Relaxed structures from a DFT study of Cl substituting for Si at the coincidence interface of B20 CoSi(001) with bcc Ta(110)

They can include metastable forms and reference structures, such as a clean host or a free molecule. Learned potentials proposed many of the starting structures, and made any amorphous part.

A periodic cell (ClCo72Si71Ta60), relaxed in r2SCAN with the first 39 atoms held:
204
Lattice="8.7644 0 0 -4.3822 13.1466 0 -0.8282 -0.6811 22.8936" pbc="T T T"
Ta 6.814 1.23 19.333
Ta 3.39 11.872 19.344
Ta 4.036 1.223 19.433
Ta 3.067 3.836 19.439
Ta -1.591 9.248 19.395
Ta 0.177 3.867 19.543
Ta 2.211 6.533 19.49
Ta -0.606 6.578 19.518
Ta 4.35 9.303 19.473
Ta -2.513 11.923 19.539
Ta 1.364 9.167 19.638
Ta 0.454 11.748 19.551
Ta 1.081 1.313 19.651
Ta 6.048 3.891 19.733
Ta 5.11 6.6 19.804
Co 3.717 -0.098 21.542
Co -0.499 -0.012 21.451
Si -1.279 2.252 21.52
Si 2.817 10.682 21.502
Si -1.36 10.786 21.539
Si 2.891 2.192 21.569
Co 3.928 4.419 21.622
Co 3.657 8.494 21.63
Co -0.564 8.584 21.593
Co -0.596 4.449 21.699
Si 6.008 -0.083 21.807
Si -1.608 6.481 21.771
Si 2.978 6.429 21.852
Si -2.849 8.643 21.866
Si 1.578 -0.127 22.225
Co 5.139 2.089 22.169
Si 1.641 4.307 22.166
Co -3.723 10.828 22.197
Co 0.769 2.182 22.435
Si 5.997 4.259 22.443
Co 0.708 6.452 22.447
Si 1.542 8.58 22.363
Co 0.722 10.879 22.38
Co 5.092 6.525 22.614
Co 8.1 1.861 0.706
Co -0.69 10.584 0.745
Si -4.171 12.864 0.731
Co 3.755 1.877 0.765
Co 3.736 10.617 0.788
Si 0.227 12.849 0.821
Si 0.235 4.102 0.909
Si 4.648 4.069 0.858
Co 3.726 6.174 0.944
Si 0.198 8.465 0.904
Co -0.66 6.252 0.956
Si 4.602 8.478 0.977
Si 5.989 1.884 1.548
Si 1.591 1.897 1.617
Si -2.805 10.66 1.577
Si 1.573 10.67 1.634
Co -1.937 12.8 1.64
Co 6.834 4.028 1.746
Si 1.583 6.269 1.716
Co 2.48 12.804 1.68
Co 2.486 4.03 1.752
Si 5.971 6.279 1.786
Co -1.912 8.429 1.817
Co 2.44 8.419 1.763
Co 0.262 0.591 2.922
Co 4.65 0.595 2.94
Si -0.601 2.715 3.021
Si 3.792 2.72 3.038
Co 4.651 4.942 3.05
Co 0.259 9.37 3.012
Co 4.644 9.373 3.033
Si -0.623 11.5 2.992
Si 3.774 11.508 3.007
Co 0.268 4.957 3.053
Si -0.606 7.118 3.129
Si 3.765 7.107 3.113
Si 2.408 0.556 3.798
Si 6.791 0.557 3.807
Co 1.53 2.785 3.896
Co 5.919 2.781 3.905
Si 2.414 4.913 3.901
Si 6.796 4.908 3.913
Si -1.99 9.312 3.889
Si 2.389 9.307 3.873
Co -2.855 11.561 3.866
Co 1.519 11.559 3.873
Co 1.532 7.156 3.963
Co 5.907 7.158 3.981
Co -0.666 1.886 5.174
Co 3.717 1.881 5.178
Co -0.668 6.245 5.247
Co 3.718 6.241 5.246
Co -0.663 10.643 5.152
Co 3.706 10.643 5.152
Si -4.18 12.887 5.178
Si 0.214 12.896 5.185
Si 0.217 4.111 5.282
Si 4.599 4.103 5.286
Si 0.196 8.484 5.266
Si 4.583 8.49 5.262
Si 5.968 1.937 6.042
Si 1.573 1.954 6.035
Si -2.812 10.685 5.993
Si 1.564 10.683 6.014
Co 2.445 12.834 6.041
Co -1.933 12.863 6.02
Si 1.581 6.3 6.11
Si 5.963 6.303 6.129
Co -1.938 8.43 6.147
Co 2.45 8.44 6.112
Co 2.449 4.068 6.156
Co 6.83 4.076 6.153
Co 0.239 0.628 7.298
Co 4.629 0.639 7.332
Si -0.636 11.533 7.339
Co 0.258 5.008 7.439
Co 4.656 4.996 7.442
Co 0.26 9.369 7.361
Co 4.629 9.396 7.356
Si 3.737 11.497 7.402
Si -0.6 2.785 7.468
Si 3.755 2.765 7.5
Si 3.791 7.162 7.502
Si -0.635 7.118 7.552
Si 2.4 0.631 8.111
Co -2.867 11.557 8.111
Si 6.786 0.557 8.168
Si 2.401 9.342 8.217
Co 1.483 11.598 8.191
Co 1.513 2.832 8.349
Co 5.901 2.768 8.299
Si -1.958 4.939 8.341
Si 2.397 4.95 8.324
Co 1.537 7.173 8.329
Si -2.075 9.332 8.268
Co 5.909 7.2 8.396
Co -0.692 10.634 9.418
Co -0.652 1.824 9.546
Si -4.168 12.796 9.484
Co 3.764 6.283 9.638
Co 3.671 10.595 9.569
Si 4.651 -0.231 9.7
Co 3.724 1.845 9.685
Si 0.214 8.483 9.701
Si 4.589 4.069 9.75
Co -0.62 6.175 9.822
Co 2.397 -0.289 10.12
Si 0.236 4.037 10.124
Si 4.658 8.601 10.134
Si 1.413 10.701 10.284
Co 2.523 12.72 10.328
Si 1.451 1.743 10.408
Si 6.035 1.74 10.397
Co 2.342 8.572 10.402
Co 2.507 4.038 10.525
Co 6.708 3.955 10.462
Si 5.911 6.263 10.494
Si 1.714 6.352 10.491
Co -1.831 8.449 10.516
Cl -2.026 11.031 10.986
Ta 0.116 -0.127 12.237
Ta -0.78 2.485 12.363
Ta 4.186 5.187 12.361
Ta 0.376 7.713 12.413
Ta 5.903 -0.029 12.481
Ta 3.08 0.058 12.459
Ta 4.99 2.675 12.508
Ta 3.275 7.698 12.519
Ta -0.327 10.335 12.469
Ta 2.55 10.38 12.487
Ta 2.158 2.631 12.649
Ta -1.612 5.127 12.576
Ta 1.182 5.124 12.636
Ta -3.512 10.224 12.553
Ta -2.585 7.688 12.689
Ta 1.087 1.21 14.777
Ta 4.037 1.245 14.813
Ta 6.943 1.259 14.779
Ta 1.398 9.092 14.822
Ta 0.528 11.722 14.797
Ta -2.408 11.754 14.788
Ta 3.461 11.761 14.758
Ta 0.184 3.837 14.892
Ta 3.162 3.906 14.902
Ta 6.055 3.871 14.896
Ta 5.157 6.45 14.92
Ta -0.656 6.488 14.903
Ta 2.235 6.493 14.919
Ta -1.504 9.135 14.86
Ta 4.286 9.09 14.906
Ta 2.973 -0.073 17.116
Ta 5.869 -0.059 17.072
Ta 0.088 -0.026 17.097
Ta -0.837 2.558 17.143
Ta -3.424 10.49 17.146
Ta -0.505 10.49 17.126
Ta 2.394 10.454 17.146
Ta 2.073 2.541 17.173
Ta 5.018 2.605 17.198
Ta 1.204 5.209 17.197
Ta -2.594 7.807 17.216
Ta 3.262 7.845 17.218
Ta 0.344 7.866 17.211
Ta -1.699 5.175 17.272
Ta 4.17 5.246 17.27

A periodic cell (ClCo72Si71Ta60), relaxed in r2SCAN with the first 39 atoms held:
204
Lattice="8.7644 0 0 -4.3822 13.1466 0 -0.8282 -0.6811 22.8936" pbc="T T T"
Ta 6.814 1.23 19.333
Ta 3.39 11.872 19.344
Ta 4.036 1.223 19.433
Ta 3.067 3.836 19.439
Ta -1.591 9.248 19.395
Ta 0.177 3.867 19.543
Ta 2.211 6.533 19.49
Ta -0.606 6.578 19.518
Ta 4.35 9.303 19.473
Ta -2.513 11.923 19.539
Ta 1.364 9.167 19.638
Ta 0.454 11.748 19.551
Ta 1.081 1.313 19.651
Ta 6.048 3.891 19.733
Ta 5.11 6.6 19.804
Co 3.717 -0.098 21.542
Co -0.499 -0.012 21.451
Si -1.279 2.252 21.52
Si 2.817 10.682 21.502
Si -1.36 10.786 21.539
Si 2.891 2.192 21.569
Co 3.928 4.419 21.622
Co 3.657 8.494 21.63
Co -0.564 8.584 21.593
Co -0.596 4.449 21.699
Si 6.008 -0.083 21.807
Si -1.608 6.481 21.771
Si 2.978 6.429 21.852
Si -2.849 8.643 21.866
Si 1.578 -0.127 22.225
Co 5.139 2.089 22.169
Si 1.641 4.307 22.166
Co -3.723 10.828 22.197
Co 0.769 2.182 22.435
Si 5.997 4.259 22.443
Co 0.708 6.452 22.447
Si 1.542 8.58 22.363
Co 0.722 10.879 22.38
Co 5.092 6.525 22.614
Co 8.1 1.853 0.707
Co -0.688 10.58 0.745
Si -4.17 12.859 0.734
Co 3.754 1.87 0.767
Co 3.738 10.614 0.788
Si 0.227 12.845 0.823
Si 0.234 4.093 0.91
Si 4.647 4.06 0.859
Co 3.727 6.165 0.941
Si 0.2 8.459 0.903
Co -0.658 6.245 0.955
Si 4.603 8.473 0.976
Si 1.589 1.887 1.62
Si 5.987 1.872 1.551
Si -2.803 10.653 1.576
Si 1.575 10.664 1.634
Co -1.938 12.793 1.644
Co 6.834 4.013 1.745
Si 1.585 6.255 1.714
Co 2.48 12.796 1.684
Co 2.486 4.015 1.755
Si 5.971 6.264 1.782
Co -1.909 8.419 1.813
Co 2.443 8.409 1.761
Co 0.263 0.579 2.931
Co 4.65 0.583 2.946
Si -0.603 2.699 3.031
Si 3.789 2.704 3.046
Co 0.262 9.359 3.009
Co 4.646 9.362 3.03
Si -0.62 11.491 2.993
Si 3.776 11.499 3.009
Co 0.271 4.938 3.054
Co 4.651 4.924 3.051
Si -0.604 7.101 3.124
Si 3.765 7.088 3.108
Si 2.406 0.537 3.811
Si 6.791 0.542 3.816
Co 1.529 2.761 3.912
Co 5.917 2.759 3.912
Si 2.414 4.888 3.906
Si 6.794 4.886 3.909
Si -1.986 9.298 3.879
Si 2.392 9.293 3.868
Co 1.521 11.549 3.877
Co -2.853 11.55 3.869
Co 1.538 7.133 3.958
Co 5.907 7.134 3.97
Co -0.656 10.63 5.149
Co 3.711 10.627 5.148
Co -0.664 1.855 5.192
Co 3.709 1.853 5.189
Co -0.661 6.216 5.237
Co 3.718 6.216 5.243
Si 0.208 8.462 5.246
Si 4.582 8.467 5.246
Si -4.175 12.869 5.198
Si 0.213 12.883 5.2
Si 0.22 4.08 5.284
Si 4.591 4.071 5.293
Si -2.808 10.659 5.98
Si 1.574 10.667 6.011
Co -1.935 12.837 6.049
Si 1.577 1.914 6.071
Si 5.953 1.914 6.051
Co 6.833 4.06 6.141
Si 1.587 6.271 6.106
Si 5.962 6.269 6.117
Co -1.927 8.388 6.1
Co 2.454 8.417 6.104
Co 2.444 12.82 6.059
Co 2.447 4.026 6.171
Co 0.251 0.59 7.344
Co 0.278 9.338 7.341
Co 4.644 9.362 7.329
Si -0.594 11.524 7.334
Co 4.609 0.61 7.374
Co 0.262 4.974 7.43
Co 4.649 4.972 7.432
Si 3.732 11.471 7.393
Si -0.61 2.755 7.469
Si -0.627 7.07 7.532
Si 3.797 7.135 7.499
Si 3.728 2.713 7.551
Co -2.873 11.522 8.122
Si 2.39 0.525 8.229
Si 6.74 0.556 8.18
Co 5.898 2.775 8.235
Si -1.98 9.265 8.162
Si 2.424 9.311 8.208
Co 1.52 11.564 8.213
Si -1.956 4.904 8.339
Si 2.388 4.91 8.328
Co 1.54 7.142 8.318
Co 1.474 2.795 8.399
Co 5.918 7.171 8.389
Co -0.665 10.624 9.382
Si -4.176 12.761 9.547
Co -0.659 1.8 9.553
Co 3.764 6.233 9.623
Co 3.718 10.565 9.615
Co 3.57 1.752 9.722
Si 4.573 3.982 9.735
Si 0.208 8.475 9.661
Co -0.632 6.17 9.839
Si 0.178 12.823 9.852
Si -2.789 10.551 10.119
Si 0.245 4.032 10.212
Si 4.619 8.466 10.26
Si 1.395 10.642 10.277
Co -2.053 12.582 10.318
Co 2.338 8.546 10.37
Co 2.502 12.658 10.351
Si 1.437 1.64 10.472
Co 6.7 3.935 10.475
Co 2.503 4.054 10.534
Si 5.908 6.222 10.476
Si 1.708 6.353 10.49
Co -1.851 8.539 10.463
Cl 6.527 1.649 10.96
Ta -0.594 10.483 12.209
Ta 0.115 -0.116 12.313
Ta 4.186 5.202 12.349
Ta 0.342 7.83 12.369
Ta 3.045 0.087 12.463
Ta -0.689 2.567 12.543
Ta 4.96 2.676 12.504
Ta 3.262 7.742 12.531
Ta -3.473 10.36 12.504
Ta 2.488 10.406 12.49
Ta 5.852 -0.117 12.596
Ta 2.165 2.687 12.647
Ta -1.61 5.174 12.576
Ta -2.614 7.752 12.636
Ta 1.179 5.201 12.663
Ta 1.096 1.26 14.819
Ta 4.035 1.273 14.832
Ta 6.934 1.284 14.832
Ta 1.378 9.122 14.792
Ta -1.518 9.192 14.803
Ta 0.464 11.725 14.778
Ta -2.436 11.793 14.767
Ta 3.421 11.795 14.772
Ta 0.202 3.907 14.929
Ta 3.177 3.945 14.896
Ta 6.051 3.912 14.889
Ta 2.235 6.541 14.921
Ta 5.155 6.507 14.897
Ta -0.665 6.554 14.877
Ta 4.288 9.154 14.857
Ta 2.961 -0.057 17.119
Ta 5.852 -0.051 17.091
Ta 0.076 -0.015 17.117
Ta -3.437 10.498 17.131
Ta -0.522 10.505 17.106
Ta 2.377 10.462 17.14
Ta -0.837 2.587 17.16
Ta 2.082 2.566 17.18
Ta 5.022 2.629 17.21
Ta 1.209 5.245 17.201
Ta -2.596 7.831 17.206
Ta 0.34 7.894 17.199
Ta 3.265 7.866 17.211
Ta -1.704 5.207 17.269
Ta 4.174 5.271 17.265

A periodic cell (ClCo72Si71Ta60), relaxed in r2SCAN with the first 39 atoms held:
204
Lattice="8.7644 0 0 -4.3822 13.1466 0 -0.8282 -0.6811 22.8936" pbc="T T T"
Ta 6.814 1.23 19.333
Ta 3.39 11.872 19.344
Ta 4.036 1.223 19.433
Ta 3.067 3.836 19.439
Ta -1.591 9.248 19.395
Ta 0.177 3.867 19.543
Ta 2.211 6.533 19.49
Ta -0.606 6.578 19.518
Ta 4.35 9.303 19.473
Ta -2.513 11.923 19.539
Ta 1.364 9.167 19.638
Ta 0.454 11.748 19.551
Ta 1.081 1.313 19.651
Ta 6.048 3.891 19.733
Ta 5.11 6.6 19.804
Co 3.717 -0.098 21.542
Co -0.499 -0.012 21.451
Si -1.279 2.252 21.52
Si 2.817 10.682 21.502
Si -1.36 10.786 21.539
Si 2.891 2.192 21.569
Co 3.928 4.419 21.622
Co 3.657 8.494 21.63
Co -0.564 8.584 21.593
Co -0.596 4.449 21.699
Si 6.008 -0.083 21.807
Si -1.608 6.481 21.771
Si 2.978 6.429 21.852
Si -2.849 8.643 21.866
Si 1.578 -0.127 22.225
Co 5.139 2.089 22.169
Si 1.641 4.307 22.166
Co -3.723 10.828 22.197
Co 0.769 2.182 22.435
Si 5.997 4.259 22.443
Co 0.708 6.452 22.447
Si 1.542 8.58 22.363
Co 0.722 10.879 22.38
Co 5.092 6.525 22.614
Co 8.107 1.854 0.706
Co -0.68 10.579 0.745
Si -4.165 12.86 0.732
Co 3.762 1.87 0.764
Co 3.742 10.612 0.787
Si 0.233 12.844 0.822
Si 0.241 4.093 0.908
Si 4.655 4.06 0.857
Co 3.736 6.164 0.941
Si 0.206 8.459 0.904
Co -0.65 6.244 0.954
Si 4.609 8.473 0.975
Si 5.996 1.871 1.548
Si 1.6 1.887 1.616
Si -2.795 10.653 1.569
Si 1.579 10.662 1.634
Co -1.928 12.793 1.638
Co 6.843 4.01 1.742
Si 1.593 6.254 1.712
Co 2.486 12.796 1.68
Co 2.497 4.013 1.754
Si 5.981 6.263 1.779
Co -1.901 8.418 1.816
Co 2.449 8.408 1.761
Co 0.276 0.58 2.927
Co 4.663 0.579 2.946
Si -0.587 2.697 3.027
Si 3.806 2.701 3.043
Co 0.27 9.355 3.016
Co 4.656 9.363 3.028
Si -0.609 11.488 2.993
Si 3.785 11.504 2.997
Co 0.289 4.933 3.052
Co 4.667 4.921 3.051
Si -0.587 7.1 3.123
Si 3.775 7.083 3.101
Si 2.425 0.542 3.805
Si 6.805 0.541 3.812
Co -2.84 11.562 3.848
Co 1.551 2.757 3.906
Co 5.935 2.754 3.909
Si 2.43 4.884 3.904
Si 6.816 4.873 3.906
Si -1.974 9.295 3.883
Si 2.399 9.29 3.867
Co 1.529 11.547 3.879
Co 1.549 7.132 3.963
Co 5.925 7.123 3.97
Co 3.708 10.642 5.13
Co 3.736 1.849 5.188
Co -0.644 1.857 5.187
Co -0.628 6.198 5.228
Co 3.74 6.205 5.235
Si 4.582 8.465 5.203
Co -0.653 10.621 5.162
Si -4.159 12.879 5.189
Si 0.227 12.873 5.206
Si 0.246 4.066 5.283
Si 4.616 4.059 5.289
Si 0.222 8.463 5.273
Si -2.804 10.721 5.942
Si 1.59 10.675 6.019
Si 1.605 1.92 6.066
Si 5.98 1.901 6.059
Si 5.987 6.216 6.081
Si 1.609 6.256 6.105
Co -1.928 8.366 6.105
Co 2.488 8.399 6.107
Co 2.461 12.827 6.051
Co -1.914 12.851 6.054
Co 2.483 4.023 6.171
Co 6.857 4.023 6.151
Co 4.614 9.419 7.245
Co 0.275 0.606 7.337
Co 4.641 0.598 7.368
Co 0.31 4.934 7.435
Co 4.671 4.933 7.445
Co 0.386 9.339 7.361
Si -0.596 11.491 7.361
Si 3.742 11.509 7.406
Si -0.569 2.743 7.493
Si 3.767 2.711 7.54
Si -0.556 7.008 7.501
Si 3.793 7.092 7.495
Co -2.871 11.591 8.135
Si 6.794 0.538 8.199
Si 2.439 0.56 8.225
Cl -2.343 9.017 8.227
Si 2.477 9.307 8.234
Co 1.547 11.576 8.215
Co 5.92 2.73 8.322
Co 5.968 6.984 8.297
Co 1.565 7.138 8.334
Co 1.542 2.778 8.405
Si -1.892 4.862 8.351
Si 2.42 4.902 8.351
Co -0.624 10.659 9.438
Si -4.152 12.806 9.547
Co -0.637 1.799 9.586
Co 3.776 6.261 9.634
Si 0.22 8.498 9.677
Co 3.749 10.592 9.659
Co 3.734 1.792 9.761
Si 4.603 4.042 9.771
Si 0.23 12.807 9.823
Co -0.602 6.156 9.885
Si 0.259 4.003 10.221
Si -2.758 10.675 10.228
Si 1.427 10.643 10.28
Co -1.989 12.68 10.287
Si 6.034 1.718 10.417
Co 2.352 8.544 10.383
Co 2.517 12.697 10.364
Si 1.479 1.666 10.46
Co 6.72 3.937 10.478
Si 5.911 6.26 10.49
Si 1.729 6.365 10.52
Co -1.877 8.573 10.491
Co 2.532 4.034 10.559
Si 4.57 8.595 10.609
Ta -0.574 10.523 12.229
Ta 0.084 -0.116 12.276
Ta -0.814 2.509 12.407
Ta 4.156 5.23 12.37
Ta 0.321 7.831 12.374
Ta 5.86 0.017 12.501
Ta 3.017 0.095 12.48
Ta 4.96 2.719 12.5
Ta 2.487 10.429 12.504
Ta -1.639 5.162 12.579
Ta 3.213 7.727 12.633
Ta -3.475 10.355 12.604
Ta 2.107 2.69 12.666
Ta 1.134 5.193 12.66
Ta -2.619 7.742 12.683
Ta 1.051 1.26 14.794
Ta 4.013 1.284 14.82
Ta 6.904 1.3 14.803
Ta 1.362 9.142 14.802
Ta -1.517 9.198 14.825
Ta -2.437 11.808 14.785
Ta 0.468 11.756 14.755
Ta 3.401 11.819 14.77
Ta 0.155 3.885 14.901
Ta 3.143 3.94 14.912
Ta 6.027 3.91 14.9
Ta -0.688 6.547 14.887
Ta 2.198 6.531 14.948
Ta 5.13 6.499 14.933
Ta 4.276 9.164 14.899
Ta 2.956 -0.052 17.12
Ta 0.067 -0.005 17.11
Ta 5.848 -0.043 17.075
Ta -3.437 10.509 17.15
Ta -0.524 10.515 17.112
Ta 2.365 10.474 17.147
Ta -0.856 2.587 17.151
Ta 2.06 2.565 17.179
Ta 5.007 2.627 17.208
Ta 1.189 5.237 17.203
Ta -2.605 7.831 17.22
Ta 0.328 7.897 17.206
Ta 3.251 7.87 17.226
Ta -1.717 5.206 17.273
Ta 4.157 5.267 17.278

A slab (ClCo72Si71Ta60, net moment 0.5 μB), relaxed in r2SCAN with the first 39 atoms held:
204
Lattice="8.7644 0 0 -4.3822 13.1466 0 0 0 33.8" pbc="T T F"
Ta 6.814 1.23 13.277
Ta -1.591 9.248 13.339
Ta 3.39 11.872 13.288
Ta 4.036 1.223 13.378
Ta 3.067 3.836 13.383
Ta 2.211 6.533 13.435
Ta 4.35 9.303 13.417
Ta 0.177 3.867 13.487
Ta -0.606 6.578 13.462
Ta 0.454 11.748 13.495
Ta -2.513 11.923 13.483
Ta 1.081 1.313 13.595
Ta 1.364 9.167 13.582
Ta 6.048 3.891 13.677
Ta 5.11 6.6 13.748
Si 2.817 10.682 15.446
Co 3.883 13.135 15.395
Si 2.891 2.192 15.513
Si 7.485 2.252 15.464
Co -0.564 8.584 15.537
Si -1.36 10.786 15.483
Co -0.665 13.049 15.486
Co -0.596 4.449 15.643
Co 3.928 4.419 15.566
Co 3.657 8.494 15.574
Si -1.608 6.481 15.715
Si 2.978 6.429 15.796
Si -2.849 8.643 15.81
Si 1.626 13.064 15.751
Co 5.139 2.089 16.113
Si 1.641 4.307 16.11
Co 5.041 10.828 16.141
Si -2.804 13.02 16.169
Si 1.542 8.58 16.307
Co 0.722 10.879 16.324
Co 0.769 2.182 16.38
Si 5.997 4.259 16.387
Co 0.708 6.452 16.391
Co 5.092 6.525 16.558
Cl 0.458 3.743 4.686
Ta 7.866 2.543 6.47
Ta 2.133 2.591 6.49
Ta 5.005 2.602 6.514
Ta -1.741 5.278 6.547
Ta 1.262 5.327 6.495
Ta -2.6 7.867 6.548
Ta 0.313 7.866 6.547
Ta -3.477 10.467 6.526
Ta -0.553 10.476 6.532
Ta 2.377 10.496 6.53
Ta -4.344 13.095 6.525
Ta -1.407 13.11 6.507
Ta 1.503 13.137 6.506
Ta 4.133 5.25 6.563
Ta 3.23 7.865 6.556
Ta 1.068 1.304 8.726
Ta 0.188 3.926 8.733
Ta 3.982 1.294 8.762
Ta 6.889 1.295 8.767
Ta 3.116 3.929 8.787
Ta 6.029 3.941 8.783
Ta -0.697 6.545 8.815
Ta 2.233 6.564 8.835
Ta 5.149 6.552 8.821
Ta -1.574 9.174 8.794
Ta 1.348 9.175 8.789
Ta 4.27 9.165 8.797
Ta -2.453 11.813 8.753
Ta 0.468 11.804 8.751
Ta 3.395 11.802 8.77
Ta 1.459 13.116 11.048
Ta 0.07 0.022 11.066
Ta -0.851 2.626 11.073
Ta 2.066 2.59 11.095
Ta 5.011 2.644 11.139
Ta 1.2 5.236 11.117
Ta 0.329 7.872 11.149
Ta -3.451 10.502 11.097
Ta -0.536 10.51 11.078
Ta 2.358 10.468 11.12
Ta -1.436 13.113 11.081
Ta -1.718 5.213 11.194
Ta 4.146 5.272 11.187
Ta 6.151 7.817 11.161
Ta 3.253 7.866 11.155
Co 7.272 1.153 17.548
Co 2.925 1.187 17.607
Co -1.519 9.894 17.591
Co 2.903 9.938 17.632
Si 3.778 12.169 17.578
Si -0.595 3.413 17.744
Si 3.825 3.376 17.694
Si -0.619 7.78 17.744
Si -0.611 12.158 17.661
Co 2.901 5.478 17.78
Co -1.491 5.571 17.795
Si 3.767 7.794 17.814
Si 5.158 1.19 18.398
Si 5.133 9.98 18.428
Si 0.764 1.193 18.462
Si 0.743 9.974 18.482
Co -2.761 12.105 18.497
Co 1.662 12.1 18.535
Co 1.666 3.323 18.594
Co 6.014 3.324 18.582
Si 0.757 5.582 18.553
Si 5.143 5.58 18.623
Co 1.617 7.733 18.61
Co 6.026 7.736 18.663
Co -0.543 13.031 19.794
Co 3.817 13.034 19.778
Si 2.971 2.007 19.89
Si 7.339 2.008 19.874
Co 3.827 4.235 19.883
Co -0.544 4.251 19.885
Si 2.942 6.408 19.945
Co -0.568 8.679 19.86
Co 3.836 8.68 19.878
Si -1.444 10.804 19.856
Si 2.959 10.806 19.877
Si -1.418 6.423 19.963
Co 0.712 2.058 20.75
Si 1.591 4.2 20.738
Si 5.976 4.195 20.74
Si -2.805 8.623 20.748
Si 1.575 8.613 20.727
Co 0.705 10.855 20.738
Co 5.095 10.863 20.745
Si -2.793 12.984 20.67
Si 1.587 12.991 20.68
Co 5.102 2.063 20.757
Co 0.72 6.461 20.803
Co 5.076 6.464 20.81
Co 2.899 1.147 22.036
Co 7.281 1.153 22.035
Co -1.478 9.943 22.036
Co 2.897 9.935 22.031
Si -0.604 3.38 22.101
Si 3.783 3.38 22.117
Co -1.492 5.536 22.058
Co 2.898 5.521 22.074
Si -0.609 7.792 22.108
Si 3.771 7.79 22.116
Si -0.604 12.172 22.07
Si 3.776 12.173 22.071
Si 0.767 1.214 22.909
Si 5.153 1.209 22.909
Si 0.762 5.595 22.931
Si 5.15 5.584 22.939
Si 0.761 9.986 22.896
Si 5.145 9.986 22.894
Co -2.742 12.123 22.948
Co 1.636 12.124 22.947
Co 6.014 3.339 22.971
Co 1.644 3.359 22.986
Co 1.635 7.742 22.973
Co 6.018 7.741 22.974
Co -0.557 4.279 24.203
Co -0.546 8.674 24.235
Co 3.836 8.676 24.232
Co 3.836 13.04 24.211
Co -0.551 13.052 24.225
Si 2.94 2.038 24.324
Co 3.833 4.28 24.263
Si -1.442 6.414 24.33
Si 2.939 6.416 24.325
Si -1.436 10.81 24.301
Si 2.947 10.813 24.298
Si 7.343 2.06 24.358
Co 0.705 2.051 25.122
Co 5.071 2.069 25.147
Si 6.009 4.221 25.13
Co 0.688 6.471 25.136
Co 5.075 6.453 25.136
Si -2.803 8.605 25.123
Si 1.58 8.615 25.119
Co 0.696 10.834 25.114
Co 5.085 10.832 25.111
Si -2.804 12.991 25.11
Si 1.576 12.985 25.111
Si 1.493 4.22 25.175
Co 2.938 1.135 26.428
Co 7.316 1.064 26.406
Co 2.932 5.519 26.421
Co -1.436 9.902 26.4
Co 2.952 9.905 26.396
Co -1.422 5.543 26.453
Si 3.78 3.376 26.704
Si -0.552 7.771 26.708
Si 3.824 7.758 26.68
Si -0.563 12.136 26.671
Si 3.819 12.107 26.671
Si 0.751 1.1 27.234
Co 1.545 3.319 27.24
Co 6.005 3.352 27.217
Co 1.643 7.721 27.235
Co 6.01 7.71 27.247
Co -2.752 12.069 27.229
Co 1.622 12.057 27.233
Si 5.185 1.108 27.3
Si 5.178 5.544 27.303
Si 0.789 5.577 27.323
Si 0.805 9.903 27.283
Si 5.185 9.906 27.283
